Relaxed point defects in Li2Ga7 (R3m)

Each is one defect in a periodic cell, named by the atoms that it adds and removes. Nearby atoms may have rearranged, and its site needn't be the most stable one. Unless it was free, the lattice is the bulk crystal's, which may come from another functional.

One Ga vacancy (Ga55Li16, charge +1), relaxed in r2SCAN:
71
Lattice="0 9.691 5.5638 8.3927 -4.8455 5.5638 8.3927 4.8455 -5.5638" pbc="T T T"
Ga 8.365 4.828 -4.353
Ga 6.35 3.662 -3.286
Ga 10.414 3.664 -3.302
Ga 8.374 7.26 -3.321
Li 8.398 4.918 -1.61
Ga 4.218 0.846 -0.86
Ga 5.571 3.192 -0.861
Ga 12.588 0.873 -0.84
Ga 2.887 3.179 -0.834
Ga 11.261 3.213 -0.835
Ga 13.92 3.23 -0.834
Ga 8.443 8.114 -0.846
Ga 7.083 10.443 -0.841
Ga 9.781 10.432 -0.846
Ga 7.078 4.064 0.868
Ga 9.72 4.074 0.864
Ga 8.429 6.369 0.881
Ga 12.323 7.42 1.006
Ga 8.405 -0.009 1.227
Ga 4.195 7.292 1.217
Li 2.46 1.427 1.408
Li 4.188 4.422 1.41
Li 5.892 1.443 1.46
Li 10.904 1.431 1.463
Li 14.302 1.467 1.475
Li 12.595 4.386 1.485
Li 6.725 8.724 1.465
Li 8.391 11.613 1.467
Li 9.837 8.853 1.643
Ga 2.098 6.074 2.247
Ga 6.366 -1.181 2.275
Ga 10.431 -1.179 2.28
Ga 8.404 2.339 2.281
Ga 6.23 6.106 2.263
Ga 10.578 6.088 2.315
Ga 4.2 9.619 2.283
Ga 12.61 9.592 2.324
Ga 4.195 0.055 3.292
Ga 12.613 0.065 3.312
Ga 2.196 3.573 3.305
Ga 6.249 3.608 3.3
Ga 6.383 10.849 3.327
Ga 10.556 3.564 3.354
Ga 14.655 3.65 3.381
Ga 8.362 7.343 3.385
Ga 10.415 10.89 3.389
Li 13.016 7.016 3.844
Li 8.356 0.01 3.964
Li 4.141 7.22 3.955
Ga 4.256 2.389 4.056
Ga 12.589 2.432 4.183
Ga 8.396 9.69 4.203
Ga 8.365 3.294 4.732
Ga 7.048 5.603 4.731
Ga 9.738 5.624 4.72
Ga 9.736 -0.777 6.395
Ga 2.898 6.467 6.447
Ga 5.528 6.499 6.429
Ga 11.283 6.49 6.413
Ga 13.947 6.479 6.421
Ga 4.211 8.794 6.428
Ga 12.604 8.787 6.413
Ga 7 -0.617 6.478
Ga 8.252 1.519 6.471
Li 10.074 3.833 7.04
Li 8.407 6.792 7.034
Li 6.691 3.847 7.052
Ga 8.357 2.437 8.947
Ga 6.386 6.037 8.919
Ga 10.45 6 8.877
Ga 8.382 4.843 9.743

One Ga vacancy (Ga55Li16, charge -1, atomic moments summing to 1 μB), relaxed in r2SCAN:
71
Lattice="0 9.691 5.5638 8.3927 -4.8455 5.5638 8.3927 4.8455 -5.5638" pbc="T T T"
Ga 8.372 4.846 -4.34
Ga 6.347 3.66 -3.291
Ga 10.407 3.669 -3.294
Ga 8.359 7.253 -3.343
Li 8.385 4.957 -1.608
Ga 4.212 0.848 -0.857
Ga 5.567 3.197 -0.858
Ga 8.413 8.084 -0.88
Ga 9.793 10.475 -0.88
Ga 12.586 0.883 -0.838
Ga 2.883 3.183 -0.803
Ga 11.248 3.207 -0.837
Ga 13.925 3.235 -0.827
Ga 7.149 10.408 -0.801
Ga 7.068 4.07 0.88
Ga 9.725 4.089 0.881
Ga 8.433 6.378 0.895
Ga 12.494 7.319 1.104
Ga 8.39 -0.001 1.248
Ga 4.182 7.279 1.227
Li 2.462 1.442 1.435
Li 4.178 4.411 1.442
Li 12.617 4.469 1.441
Li 5.884 1.447 1.471
Li 10.892 1.433 1.469
Li 14.28 1.481 1.505
Li 6.73 8.715 1.468
Li 10.02 8.75 1.452
Li 8.404 11.611 1.474
Ga 2.09 6.09 2.219
Ga 6.348 -1.184 2.292
Ga 10.426 -1.175 2.295
Ga 8.397 2.354 2.297
Ga 6.222 6.11 2.272
Ga 10.599 6.108 2.33
Ga 4.199 9.623 2.277
Ga 12.601 9.563 2.338
Ga 4.177 0.079 3.316
Ga 12.593 0.066 3.327
Ga 2.163 3.593 3.282
Ga 6.221 3.612 3.324
Ga 6.375 10.854 3.317
Ga 10.572 3.571 3.364
Ga 14.611 3.694 3.358
Ga 8.384 7.356 3.359
Ga 10.414 10.867 3.364
Li 13.436 6.79 3.573
Li 8.275 0.06 4.006
Li 4.095 7.209 3.956
Ga 4.186 2.43 4.1
Ga 12.61 2.421 4.201
Ga 8.389 9.694 4.21
Ga 8.361 3.283 4.737
Ga 7.048 5.617 4.728
Ga 9.727 5.621 4.723
Ga 9.671 -0.741 6.376
Ga 5.516 6.486 6.444
Ga 11.272 6.496 6.416
Ga 13.933 6.487 6.393
Ga 4.201 8.799 6.441
Ga 12.595 8.793 6.415
Ga 6.948 -0.607 6.513
Ga 8.2 1.553 6.51
Ga 2.889 6.46 6.46
Li 6.628 3.79 6.997
Li 8.399 6.804 7.04
Li 10.051 3.848 7.07
Ga 8.298 2.458 8.92
Ga 6.387 6.017 8.927
Ga 10.439 6.02 8.894
Ga 8.403 4.83 9.764

One Ga vacancy (Ga55Li16, charge -3), relaxed in r2SCAN:
71
Lattice="0 9.691 5.5638 8.3927 -4.8455 5.5638 8.3927 4.8455 -5.5638" pbc="T T T"
Ga 8.417 4.897 -4.374
Ga 6.392 3.585 -3.441
Ga 10.427 3.679 -3.327
Ga 8.39 7.229 -3.271
Li 8.305 4.902 -1.646
Ga 5.617 3.151 -0.951
Ga 4.279 0.834 -0.948
Ga 12.588 0.87 -0.856
Ga 11.274 3.189 -0.856
Ga 2.894 3.184 -0.84
Ga 13.939 3.252 -0.809
Ga 8.401 8.173 -0.845
Ga 9.711 10.446 -0.845
Ga 8.437 6.366 0.828
Ga 7.075 4.031 0.854
Ga 9.732 4.05 0.863
Ga 15.411 4.102 1.003
Ga 8.425 -0.018 1.202
Ga 4.163 7.224 1.191
Ga 12.646 7.238 1.232
Li 6.718 8.668 1.244
Li 8.441 11.65 1.246
Li 5.927 1.424 1.374
Li 2.486 1.458 1.439
Li 10.127 8.689 1.36
Li 10.94 1.411 1.492
Li 4.178 4.386 1.451
Li 14.31 1.48 1.592
Li 12.659 4.347 1.645
Ga 4.286 9.63 2.131
Ga 10.47 -1.196 2.241
Ga 6.227 6.094 2.237
Ga 6.388 -1.176 2.296
Ga 8.41 2.321 2.298
Ga 2.128 6.081 2.29
Ga 10.554 6.061 2.265
Ga 12.618 9.632 2.269
Ga 14.582 6.124 2.53
Ga 6.411 10.836 3.078
Ga 12.629 0.046 3.307
Ga 4.195 0.098 3.311
Ga 2.174 3.591 3.286
Ga 6.216 3.592 3.315
Ga 8.391 7.346 3.286
Ga 10.428 10.873 3.29
Ga 10.559 3.549 3.375
Ga 14.63 3.79 3.618
Li 4.106 7.316 3.919
Li 12.316 7.424 3.924
Li 8.443 -0.032 3.982
Ga 8.38 9.702 4.124
Ga 4.177 2.438 4.184
Ga 12.625 2.406 4.169
Ga 7.077 5.609 4.708
Ga 9.741 5.628 4.708
Ga 8.355 3.266 4.752
Ga 14.147 6.365 5.824
Ga 9.692 -0.749 6.369
Ga 2.905 6.471 6.392
Ga 5.556 6.504 6.428
Ga 11.329 6.467 6.395
Ga 4.243 8.821 6.418
Ga 12.653 8.764 6.393
Ga 8.35 1.565 6.561
Li 8.446 6.781 7.063
Li 6.764 3.827 7.205
Li 10.072 3.83 7.154
Ga 6.403 6.042 8.941
Ga 10.476 6.01 8.877
Ga 8.243 2.403 9.169
Ga 8.431 4.829 9.731

One Ga vacancy (Ga55Li16, charge -2, atomic moments summing to 0.5 μB), relaxed in r2SCAN:
71
Lattice="0 9.691 5.5638 8.3927 -4.8455 5.5638 8.3927 4.8455 -5.5638" pbc="T T T"
Ga 8.371 4.87 -4.32
Ga 6.339 3.656 -3.284
Ga 10.401 3.677 -3.286
Ga 8.346 7.245 -3.314
Li 8.354 4.956 -1.597
Ga 8.393 8.087 -0.859
Ga 9.783 10.49 -0.859
Ga 4.192 0.869 -0.842
Ga 12.589 0.877 -0.831
Ga 2.856 3.2 -0.773
Ga 5.538 3.205 -0.842
Ga 11.252 3.201 -0.833
Ga 13.955 3.218 -0.824
Ga 7.148 10.414 -0.776
Ga 7.049 4.072 0.889
Ga 9.713 4.098 0.879
Ga 8.426 6.382 0.906
Ga 15.298 4.225 0.998
Ga 12.438 7.349 1.103
Ga 4.16 7.27 1.244
Ga 8.378 0.005 1.266
Li 12.561 4.406 1.42
Li 10.877 1.425 1.466
Li 2.447 1.465 1.472
Li 5.859 1.461 1.488
Li 4.148 4.409 1.485
Li 6.691 8.711 1.472
Li 9.979 8.771 1.477
Li 8.39 11.65 1.48
Li 14.261 1.469 1.551
Ga 2.088 6.106 2.247
Ga 6.339 -1.187 2.294
Ga 10.41 -1.165 2.318
Ga 8.392 2.364 2.297
Ga 6.21 6.112 2.279
Ga 10.6 6.11 2.333
Ga 4.198 9.633 2.284
Ga 12.601 9.557 2.344
Li 14.346 6.262 2.604
Ga 4.177 0.075 3.332
Ga 2.135 3.608 3.301
Ga 6.223 3.614 3.34
Ga 6.351 10.868 3.308
Ga 12.565 0.075 3.353
Ga 10.596 3.577 3.364
Ga 14.59 3.673 3.384
Ga 8.377 7.36 3.363
Ga 10.409 10.869 3.369
Li 4.083 7.238 3.968
Li 8.158 0.133 4.067
Ga 4.174 2.435 4.101
Ga 12.631 2.408 4.231
Ga 8.364 9.708 4.215
Ga 8.389 3.265 4.74
Ga 7.053 5.62 4.731
Ga 9.731 5.621 4.73
Ga 9.62 -0.712 6.398
Ga 5.502 6.491 6.446
Ga 11.254 6.504 6.442
Ga 13.895 6.51 6.354
Ga 4.192 8.813 6.449
Ga 12.581 8.806 6.441
Ga 2.884 6.462 6.472
Ga 8.183 1.595 6.561
Li 6.642 3.866 6.953
Li 8.399 6.82 7.039
Li 10.05 3.873 7.119
Ga 8.313 2.492 8.943
Ga 6.397 5.988 8.927
Ga 10.419 6.044 8.921
Ga 8.429 4.818 9.796

One interstitial Ga atom (Ga57Li16, charge +2, atomic moments summing to 0.6 μB), relaxed in r2SCAN:
73
Lattice="0 9.691 5.5638 8.3927 -4.8455 5.5638 8.3927 4.8455 -5.5638" pbc="T T T"
Ga 8.475 4.891 -4.359
Ga 6.454 3.722 -3.321
Ga 10.421 3.674 -3.289
Ga 8.39 7.194 -3.301
Ga 4.213 2.413 -2.755
Li 8.45 4.894 -1.584
Ga 12.574 0.942 -0.904
Ga 11.24 3.229 -0.852
Ga 13.94 3.243 -0.86
Ga 8.43 8.088 -0.882
Ga 7.16 10.407 -0.881
Ga 9.8 10.462 -0.882
Ga 4.203 0.747 -0.804
Ga 5.654 3.263 -0.811
Ga 2.842 3.22 -0.717
Ga 7.125 4.086 0.931
Ga 9.741 4.092 0.873
Ga 8.433 6.407 0.893
Ga 8.34 0.025 1.244
Ga 4.194 7.166 1.208
Ga 12.591 7.264 1.227
Li 10.826 1.424 1.344
Li 6.642 8.638 1.293
Li 8.429 11.725 1.304
Li 14.315 1.447 1.386
Li 2.546 1.461 1.513
Li 5.857 1.462 1.496
Li 4.207 4.327 1.529
Li 12.595 4.387 1.475
Li 10.093 8.709 1.451
Ga 6.363 -1.185 2.301
Ga 10.344 -1.122 2.306
Ga 8.405 2.339 2.309
Ga 2.155 6.089 2.259
Ga 6.228 6.097 2.276
Ga 10.567 6.092 2.292
Ga 14.609 6.103 2.307
Ga 4.199 9.5 2.254
Ga 12.596 9.599 2.299
Ga 4.187 0.101 3.348
Ga 2.183 3.583 3.312
Ga 10.554 3.563 3.327
Ga 14.635 3.575 3.341
Ga 8.349 7.376 3.311
Ga 6.497 10.777 3.301
Ga 10.383 10.89 3.317
Ga 12.562 0.206 3.386
Ga 6.21 3.593 3.358
Li 12.556 7.274 3.928
Li 8.293 0.048 4.008
Li 4.177 7.175 3.982
Ga 4.187 2.43 4.202
Ga 12.591 2.535 4.249
Ga 8.473 9.649 4.273
Ga 8.364 3.269 4.708
Ga 7.026 5.618 4.715
Ga 9.671 5.606 4.659
Ga 13.957 6.476 6.286
Ga 9.64 -0.726 6.443
Ga 11.21 6.425 6.366
Ga 5.519 6.47 6.438
Ga 12.624 8.878 6.355
Ga 7.023 -0.765 6.462
Ga 8.369 1.567 6.461
Ga 2.864 6.448 6.459
Ga 4.213 8.74 6.49
Li 8.377 6.863 6.929
Li 10.098 3.84 6.965
Li 6.692 3.855 7.035
Ga 8.419 2.503 8.902
Ga 6.386 6.035 8.891
Ga 10.305 5.988 8.974
Ga 8.3 4.793 9.813

Li in place of one Ga atom (Ga55Li17, charge -2), loosely relaxed in r2SCAN:
72
Lattice="0 9.691 5.5638 8.3927 -4.8455 5.5638 8.3927 4.8455 -5.5638" pbc="T T T"
Ga 8.391 4.82 -4.354
Ga 6.352 3.521 -3.435
Ga 10.41 3.61 -3.323
Ga 8.365 7.175 -3.259
Li 8.334 4.853 -1.619
Ga 5.604 3.072 -0.948
Ga 12.527 0.799 -0.826
Ga 2.878 3.076 -0.813
Ga 11.226 3.122 -0.844
Ga 13.896 3.161 -0.77
Ga 8.379 8.098 -0.832
Ga 9.733 10.342 -0.838
Ga 7.036 3.98 0.861
Ga 9.705 3.997 0.882
Ga 8.405 6.302 0.85
Ga 15.355 4.071 1.043
Li 8.393 11.644 1.141
Ga 8.394 -0.074 1.243
Ga 4.136 7.168 1.205
Li 6.661 8.604 1.204
Ga 12.6 7.174 1.266
Li 5.897 1.359 1.411
Li 4.169 4.342 1.404
Li 10.078 8.634 1.408
Li 10.899 1.346 1.531
Li 2.492 1.387 1.49
Li 14.256 1.425 1.658
Li 12.614 4.274 1.678
Ga 4.256 9.565 2.142
Ga 10.417 -1.268 2.283
Ga 8.37 2.293 2.287
Ga 2.114 6.027 2.31
Ga 6.192 6.034 2.253
Ga 10.516 5.995 2.289
Ga 12.581 9.567 2.292
Ga 6.387 -1.246 2.354
Ga 14.506 6.06 2.593
Ga 6.406 10.768 3.073
Ga 4.189 0.021 3.343
Ga 12.575 -0.038 3.334
Ga 2.165 3.507 3.289
Ga 6.173 3.537 3.33
Ga 8.353 7.283 3.305
Ga 10.377 10.812 3.301
Ga 10.527 3.484 3.403
Ga 14.6 3.706 3.652
Li 4.113 7.258 3.943
Li 8.478 0.24 4.022
Li 12.147 7.433 3.972
Ga 12.587 2.323 4.186
Ga 4.161 2.36 4.216
Ga 8.349 9.629 4.164
Ga 4.281 10.438 4.63
Ga 7.039 5.549 4.724
Ga 9.703 5.561 4.726
Ga 8.313 3.211 4.764
Li 8.395 -2.642 4.986
Ga 14.065 6.292 5.82
Ga 9.693 -0.759 6.386
Ga 2.888 6.406 6.412
Ga 11.278 6.407 6.422
Ga 12.603 8.696 6.422
Ga 4.24 8.75 6.449
Ga 5.538 6.448 6.458
Ga 8.302 1.514 6.587
Li 10.049 3.762 7.128
Li 8.411 6.71 7.059
Li 6.711 3.745 7.214
Ga 10.457 5.9 8.89
Ga 6.348 5.928 8.957
Ga 8.22 2.246 9.17
Ga 8.4 4.642 9.699

One interstitial Li atom (Ga112Li33, charge +1), relaxed in r2SCAN:
145
Lattice="-8.3927 4.8455 11.1276 -8.3927 -4.8455 -11.1276 0 -9.691 11.1276" pbc="T T T"
Ga -8.397 -4.844 -9.903
Li -8.391 -4.85 -7.173
Ga -9.736 -5.607 -4.682
Ga -7.038 -5.615 -4.676
Ga -8.395 -3.33 -4.699
Ga -8.384 -9.677 -4.345
Ga -12.593 -2.416 -4.34
Ga -4.196 -2.418 -4.335
Ga -8.39 -7.331 -3.302
Ga -10.563 -3.602 -3.282
Ga -6.227 -3.603 -3.284
Ga -10.574 -6.097 -2.23
Ga -6.209 -6.103 -2.212
Ga -8.399 -2.335 -2.225
Li -8.378 -9.675 -1.623
Li -12.596 -2.419 -1.614
Li -4.192 -2.423 -1.611
Ga -8.402 -6.375 -0.857
Ga -9.753 -4.058 -0.867
Ga -7.046 -4.052 -0.87
Ga -8.395 -8.168 0.846
Ga -9.733 -10.453 0.864
Ga -7.047 -10.456 0.868
Ga -13.933 -3.187 0.879
Ga -11.243 -3.186 0.878
Ga -5.532 -3.185 0.866
Ga -2.85 -3.19 0.882
Ga -12.592 -0.901 0.855
Ga -4.2 -0.9 0.855
Ga -12.594 -7.256 1.225
Ga -8.394 0.01 1.218
Li -6.608 -5.857 1.262
Ga -4.178 -7.251 1.363
Li -10.111 -5.822 1.425
Li -8.394 -2.868 1.432
Ga -8.397 -12.183 2.257
Ga -10.566 -8.449 2.274
Ga -6.236 -8.449 2.293
Ga -12.589 -4.909 2.265
Ga -4.19 -4.899 2.29
Ga -14.756 -1.18 2.281
Ga -10.422 -1.174 2.28
Ga -6.364 -1.167 2.271
Ga -2.035 -1.183 2.28
Ga -6.235 -10.965 3.321
Ga -10.57 -10.943 3.331
Ga -8.431 -7.182 3.327
Ga -14.762 -3.675 3.336
Ga -10.422 -3.663 3.329
Ga -2.023 -3.673 3.349
Ga -6.381 -3.637 3.313
Ga -12.589 0.075 3.334
Ga -4.201 0.093 3.34
Li -12.599 -7.255 3.953
Li -8.394 0.006 3.957
Ga -8.416 -4.823 4.2
Li -4.185 -9.262 4.26
Li -5.942 -6.246 4.276
Ga -8.407 -11.24 4.721
Ga -9.773 -8.913 4.703
Ga -7.087 -8.936 4.724
Ga -12.588 -3.955 4.719
Ga -4.193 -3.909 4.734
Ga -13.946 -1.639 4.701
Ga -11.233 -1.638 4.708
Ga -5.559 -1.619 4.704
Ga -2.841 -1.619 4.704
Ga -13.931 -8.029 6.444
Ga -11.249 -8.031 6.449
Ga -2.825 -8.019 6.441
Ga -12.591 -5.737 6.429
Ga -4.166 -5.736 6.417
Ga -8.396 1.519 6.431
Ga -5.537 -8.03 6.453
Ga -9.744 -0.766 6.453
Ga -7.05 -0.762 6.454
Ga -8.396 -4.834 6.794
Li -10.113 -10.677 7.014
Li -6.692 -10.677 7.041
Li -14.293 -3.4 7.018
Li -10.879 -3.401 7.011
Li -5.908 -3.389 7.01
Li -2.476 -3.394 7.008
Li -12.588 -0.455 7.024
Li -4.2 -0.447 7.024
Li -8.401 -7.724 7.051
Ga -12.593 -9.757 7.827
Ga -4.182 -9.757 7.828
Ga -14.752 -6.022 7.842
Ga -10.426 -6.022 7.843
Ga -6.356 -6.011 7.842
Ga -2.017 -6.017 7.843
Ga -8.396 -2.484 7.834
Ga -10.559 1.241 7.851
Ga -6.23 1.245 7.851
Ga -14.767 -8.528 8.896
Ga -10.415 -8.526 8.897
Ga -6.37 -8.518 8.898
Ga -2.021 -8.529 8.897
Ga -4.202 -4.755 8.9
Ga -12.586 -4.747 8.918
Ga -10.584 -1.264 8.918
Ga -6.216 -1.254 8.909
Ga -8.393 2.509 8.912
Li -8.399 -4.832 9.515
Ga -8.394 -9.69 9.756
Ga -12.598 -2.427 9.842
Ga -4.196 -2.424 9.766
Ga -13.947 -6.492 10.25
Ga -12.587 -8.805 10.279
Ga -4.197 -8.797 10.283
Ga -11.228 -6.496 10.256
Ga -5.551 -6.486 10.262
Ga -2.846 -6.488 10.257
Ga -8.394 -1.531 10.286
Ga -9.75 0.781 10.267
Ga -7.04 0.781 10.272
Ga -9.731 -5.598 11.992
Ga -7.047 -5.612 12.005
Ga -8.396 -3.322 11.987
Li -12.576 -5.207 12.392
Li -10.873 -8.252 12.545
Li -14.3 -8.257 12.552
Li -2.489 -8.254 12.566
Li -5.9 -8.246 12.567
Li -4.202 -5.298 12.576
Li -10.101 -0.979 12.588
Li -6.685 -0.98 12.571
Li -8.393 1.968 12.584
Ga -8.384 -7.337 13.385
Ga -10.546 -3.598 13.435
Ga -6.232 -3.602 13.408
Ga -10.543 -6.122 14.44
Ga -6.213 -6.102 14.463
Ga -8.391 -2.336 14.479
Ga -12.585 -7.294 15.323
Ga -4.196 -7.265 15.326
Ga -8.392 0.004 15.326
Ga -8.381 -6.388 15.849
Ga -9.709 -4.081 15.842
Ga -7.019 -4.071 15.83
Li -10.093 -5.835 18.14
Li -6.681 -5.83 18.138
Li -8.38 -2.87 18.143
Ga -8.396 -4.846 20.893

One Li vacancy (Ga112Li31, charge -1), relaxed in r2SCAN:
143
Lattice="-8.3927 4.8455 11.1276 -8.3927 -4.8455 -11.1276 0 -9.691 11.1276" pbc="T T T"
Ga -8.388 -4.842 -9.803
Ga -8.393 -3.345 -4.75
Ga -9.721 -5.605 -4.725
Ga -7.056 -5.609 -4.716
Ga -8.392 -9.684 -4.333
Ga -12.589 -2.419 -4.331
Ga -4.197 -2.42 -4.332
Ga -8.393 -7.324 -3.307
Ga -10.547 -3.609 -3.293
Ga -6.239 -3.609 -3.289
Ga -10.557 -6.095 -2.251
Ga -6.226 -6.095 -2.243
Ga -8.392 -2.35 -2.249
Li -8.392 -9.673 -1.607
Li -12.577 -2.426 -1.607
Li -4.208 -2.427 -1.607
Ga -9.744 -4.065 -0.865
Ga -7.049 -4.07 -0.858
Ga -8.393 -6.375 -0.843
Ga -9.723 -10.466 0.883
Ga -7.057 -10.468 0.888
Ga -8.393 -8.164 0.86
Ga -13.934 -3.173 0.883
Ga -11.233 -3.195 0.882
Ga -5.546 -3.192 0.876
Ga -2.845 -3.174 0.889
Ga -12.603 -0.909 0.869
Ga -4.18 -0.909 0.869
Ga -12.587 -7.262 1.227
Ga -4.197 -7.261 1.228
Ga -8.391 0.003 1.227
Li -10.099 -5.829 1.443
Li -6.683 -5.829 1.438
Li -8.391 -2.882 1.453
Ga -8.39 -12.204 2.302
Ga -10.554 -8.453 2.278
Ga -6.23 -8.451 2.281
Ga -12.587 -4.908 2.261
Ga -4.196 -4.908 2.26
Ga -14.773 -1.169 2.321
Ga -10.425 -1.185 2.282
Ga -6.357 -1.185 2.278
Ga -2.007 -1.168 2.325
Ga -10.561 -10.953 3.338
Ga -6.222 -10.949 3.345
Ga -8.391 -7.182 3.343
Ga -14.764 -3.669 3.338
Ga -10.409 -3.68 3.341
Ga -6.373 -3.681 3.334
Ga -2.017 -3.668 3.343
Ga -12.594 0.08 3.347
Ga -4.185 0.081 3.346
Li -12.579 -7.262 3.954
Li -4.203 -7.26 3.954
Li -8.389 -0.005 3.954
Ga -8.391 -4.848 4.204
Ga -8.392 -11.213 4.728
Ga -9.749 -8.905 4.701
Ga -7.042 -8.908 4.707
Ga -12.585 -3.963 4.719
Ga -4.199 -3.963 4.718
Ga -13.932 -1.65 4.712
Ga -2.859 -1.655 4.717
Ga -11.233 -1.648 4.707
Ga -5.556 -1.645 4.701
Ga -13.934 -8.036 6.449
Ga -11.24 -8.038 6.45
Ga -5.542 -8.035 6.446
Ga -12.59 -5.746 6.429
Ga -4.198 -5.746 6.429
Ga -9.737 -0.768 6.446
Ga -7.045 -0.77 6.449
Ga -8.394 1.523 6.433
Ga -2.848 -8.038 6.45
Ga -8.393 -4.841 6.796
Li -10.101 -10.683 7.008
Li -6.682 -10.683 7.004
Li -8.392 -7.723 7.022
Li -14.305 -3.402 7.01
Li -10.878 -3.406 7.009
Li -5.905 -3.406 7.013
Li -2.478 -3.402 7.005
Li -12.595 -0.452 7.019
Li -4.188 -0.452 7.017
Ga -12.589 -9.757 7.834
Ga -4.196 -9.758 7.833
Ga -8.392 -2.489 7.835
Ga -14.754 -6.029 7.851
Ga -10.425 -6.028 7.852
Ga -6.361 -6.028 7.852
Ga -2.032 -6.029 7.851
Ga -10.557 1.241 7.85
Ga -6.229 1.241 7.851
Ga -14.774 -8.529 8.909
Ga -10.411 -8.526 8.91
Ga -6.371 -8.526 8.906
Ga -2.008 -8.529 8.91
Ga -12.591 -4.759 8.913
Ga -4.193 -4.759 8.912
Ga -10.569 -1.254 8.906
Ga -6.212 -1.254 8.909
Ga -8.392 2.521 8.915
Li -8.392 -4.842 9.521
Ga -8.392 -9.709 9.763
Ga -12.601 -2.417 9.763
Ga -4.183 -2.416 9.762
Ga -12.591 -8.808 10.288
Ga -4.191 -8.809 10.287
Ga -13.947 -6.49 10.273
Ga -11.239 -6.491 10.274
Ga -5.547 -6.489 10.271
Ga -2.84 -6.491 10.274
Ga -8.39 -1.535 10.287
Ga -9.747 0.786 10.271
Ga -7.039 0.783 10.273
Ga -9.737 -5.613 12.01
Ga -7.043 -5.615 12.013
Ga -8.392 -3.322 11.994
Li -14.306 -8.259 12.591
Li -10.878 -8.258 12.575
Li -5.899 -8.258 12.581
Li -2.453 -8.268 12.562
Li -12.594 -5.299 12.589
Li -4.188 -5.301 12.588
Li -10.104 -0.977 12.58
Li -6.676 -0.978 12.574
Li -8.385 1.99 12.585
Ga -8.391 -7.337 13.396
Ga -10.558 -3.604 13.412
Ga -6.226 -3.604 13.414
Ga -10.566 -6.1 14.468
Ga -6.214 -6.101 14.471
Ga -8.391 -2.338 14.474
Ga -12.589 -7.27 15.33
Ga -4.194 -7.271 15.331
Ga -8.392 0 15.328
Ga -8.39 -6.384 15.849
Ga -9.746 -4.064 15.833
Ga -7.04 -4.067 15.837
Li -10.099 -5.828 18.149
Li -6.684 -5.827 18.147
Li -8.391 -2.88 18.157
Ga -8.392 -4.846 20.961
